Relaxed structures: P4/nmm BiOI(001) on I41/a SrWO4(001)

2 cells of BiOI(001) on 1 of SrWO4(001), with [1-10] along [100]; the film is strained by −4.3% and −4.3% in the plane and +7.4% along its normal. The learned potential PET-MAD placed the film on the substrate, for up to three pairs of terminations. DFT then relaxed up to 6 Å on each side of the interface, with the rest of the substrate held and the rest of the film rigid, and the same atoms of each slab alone.

The interface (8 Bi, 8 I, 36 O, 7 Sr and 7 W atoms), relaxed in r2SCAN+rVV10:
66
Lattice="5.4062 0 0 0 5.4062 0 0 0 51.84" pbc="T T F"
O 4.549 1.18 6.712
O 0.85 4.234 6.711
W 5.401 0.002 7.712
Sr 2.697 2.704 7.663
O 1.288 0.875 8.63
O 4.111 4.533 8.629
O 4.134 1.89 9.617
O 1.267 3.517 9.618
Sr 2.701 0 10.592
W 5.404 2.703 10.58
O 0.777 1.449 11.579
O 4.627 3.958 11.579
O 3.48 1.431 12.578
O 1.926 3.975 12.578
Sr 0 0 13.567
W 2.703 2.703 13.567
O 1.431 1.926 14.555
O 3.975 3.48 14.555
O 3.975 0.777 15.539
O 1.431 4.629 15.539
W 2.703 0 16.528
Sr 0 2.703 16.528
O 1.926 1.272 17.516
O 3.48 4.134 17.516
O 4.629 1.272 18.5
O 0.777 4.134 18.5
W 0 0 19.488
Sr 2.703 2.703 19.488
O 1.272 0.777 20.477
O 4.134 4.629 20.477
O 4.166 1.921 21.473
O 1.241 3.485 21.473
Sr 2.704 0 22.44
W 0.001 2.703 22.487
O 0.837 1.44 23.448
O 4.572 3.966 23.448
O 3.605 1.421 24.365
O 1.806 3.985 24.367
W 2.706 2.703 25.273
Sr 0.002 0 25.398
O 1.557 1.838 26.297
O 3.856 3.565 26.298
I 4.066 1.325 28.781
I 1.343 4.075 28.782
Bi 1.35 1.344 30.7
Bi 4.059 4.056 30.699
O 0.001 2.7 31.983
O 2.705 2.7 31.986
O 0.002 5.403 31.975
O 2.704 5.403 31.979
Bi 4.056 1.35 33.262
Bi 1.353 4.053 33.262
I 1.352 1.344 35.216
I 4.055 4.047 35.216
I 4.054 1.348 38.65
I 1.351 4.051 38.65
Bi 1.348 1.348 40.606
Bi 4.051 4.051 40.606
O 2.7 2.697 41.887
O 5.404 2.698 41.888
O 2.7 5.401 41.888
O 5.404 5.4 41.887
Bi 4.055 1.349 43.175
Bi 1.352 4.052 43.175
I 1.355 1.347 45.124
I 4.058 4.05 45.124

The strained slab of P4/nmm BiOI(001) alone (8 Bi, 8 I and 8 O atoms), relaxed in r2SCAN+rVV10:
24
Lattice="5.4062 0 0 0 5.4062 0 0 0 30.24" pbc="T T F"
I 4.057 1.346 6.931
I 1.354 4.049 6.931
Bi 1.353 1.349 8.88
Bi 4.056 4.052 8.88
O 0 2.698 10.167
O 2.704 2.698 10.165
O 0.001 5.401 10.165
O 2.703 5.401 10.167
Bi 4.056 1.35 11.447
Bi 1.353 4.053 11.447
I 1.351 1.345 13.401
I 4.054 4.048 13.401
I 4.053 1.348 16.834
I 1.35 4.051 16.834
Bi 1.347 1.349 18.791
Bi 4.05 4.052 18.791
O 2.7 2.698 20.072
O 5.403 2.699 20.072
O 2.7 5.402 20.072
O 5.403 5.401 20.072
Bi 4.054 1.349 21.359
Bi 1.351 4.052 21.359
I 1.354 1.347 23.309
I 4.057 4.05 23.309
